Relaxed structures: AuIn2

Biaxial strain was applied to AuIn2 in the (010) plane. Positive strain is tensile. The atoms and the rest of the lattice relaxed, so that the only stress is the imposed one.

AuIn2 (Pnma), relaxed in PBEsol (VASP):
{"group": "Pnma", "cell": {"a": 7.415, "b": 4.134, "c": 8.595}, "sites": [["Au", "4c", 0.2487, 0.25, 0.8632], ["In", "4c", 0.039, 0.25, 0.1615], ["In", "4c", 0.1373, 0.25, 0.5605]]}

AuIn2 (Pnma), -2% biaxial strain in the (010) plane, relaxed in r2SCAN (VASP):
{"group": "Pnma", "cell": {"a": 7.369, "b": 4.303, "c": 8.443}, "sites": [["Au", "4c", 0.2401, 0.25, 0.8678], ["In", "4c", 0.0404, 0.25, 0.1659], ["In", "4c", 0.1361, 0.25, 0.5564]]}

AuIn2 (Pnma), -2% biaxial strain in the (010) plane, relaxed in PBEsol (VASP):
{"group": "Pnma", "cell": {"a": 7.266, "b": 4.257, "c": 8.424}, "sites": [["Au", "4c", 0.2467, 0.25, 0.8644], ["In", "4c", 0.0393, 0.25, 0.1642], ["In", "4c", 0.1389, 0.25, 0.5558]]}

AuIn2 (Pnma), -1% biaxial strain in the (010) plane, relaxed in r2SCAN (VASP):
{"group": "Pnma", "cell": {"a": 7.444, "b": 4.228, "c": 8.53}, "sites": [["Au", "4c", 0.2408, 0.25, 0.8675], ["In", "4c", 0.0409, 0.25, 0.1642], ["In", "4c", 0.135, 0.25, 0.5595]]}

AuIn2 (Pnma), -1% biaxial strain in the (010) plane, relaxed in PBEsol (VASP):
{"group": "Pnma", "cell": {"a": 7.34, "b": 4.187, "c": 8.51}, "sites": [["Au", "4c", 0.2477, 0.25, 0.8636], ["In", "4c", 0.0394, 0.25, 0.1626], ["In", "4c", 0.138, 0.25, 0.5584]]}

AuIn2 (Pnma), +1% biaxial strain in the (010) plane, relaxed in r2SCAN (VASP):
{"group": "Pnma", "cell": {"a": 7.595, "b": 4.124, "c": 8.702}, "sites": [["Au", "4c", 0.2457, 0.25, 0.8656], ["In", "4c", 0.0401, 0.25, 0.1603], ["In", "4c", 0.1343, 0.25, 0.5637]]}

AuIn2 (Pnma), +1% biaxial strain in the (010) plane, relaxed in PBEsol (VASP):
{"group": "Pnma", "cell": {"a": 7.488, "b": 4.081, "c": 8.682}, "sites": [["Au", "4c", 0.2494, 0.75, 0.3625], ["In", "4c", 0.0381, 0.25, 0.1601], ["In", "4c", 0.137, 0.25, 0.5625]]}

AuIn2 (Pnma), +2% biaxial strain in the (010) plane, relaxed in r2SCAN (VASP):
{"group": "Pnma", "cell": {"a": 7.67, "b": 4.069, "c": 8.788}, "sites": [["Au", "4c", 0.2474, 0.25, 0.8652], ["In", "4c", 0.0394, 0.25, 0.1589], ["In", "4c", 0.1341, 0.25, 0.5659]]}

AuIn2 (Pnma), +2% biaxial strain in the (010) plane, relaxed in PBEsol (VASP):
{"group": "Pnma", "cell": {"a": 7.563, "b": 4.023, "c": 8.768}, "sites": [["Au", "4c", 0.2469, 0.75, 0.3617], ["In", "4c", 0.037, 0.25, 0.1588], ["In", "4c", 0.1368, 0.25, 0.5647]]}

AuIn2 (Pnma), +2% biaxial strain in the (010) plane, other dimensions held, relaxed in r2SCAN (VASP):
{"group": "Pnma", "cell": {"a": 7.67, "b": 4.175, "c": 8.788}, "sites": [["Au", "4c", 0.2455, 0.25, 0.8685], ["In", "4c", 0.0375, 0.25, 0.1607], ["In", "4c", 0.1348, 0.25, 0.5656]]}

AuIn2 (Pnma), +2% biaxial strain in the (010) plane, other dimensions held, relaxed in PBEsol (VASP):
{"group": "Pnma", "cell": {"a": 7.563, "b": 4.134, "c": 8.768}, "sites": [["Au", "4c", 0.2476, 0.75, 0.3635], ["In", "4c", 0.0357, 0.25, 0.1605], ["In", "4c", 0.1384, 0.25, 0.5631]]}
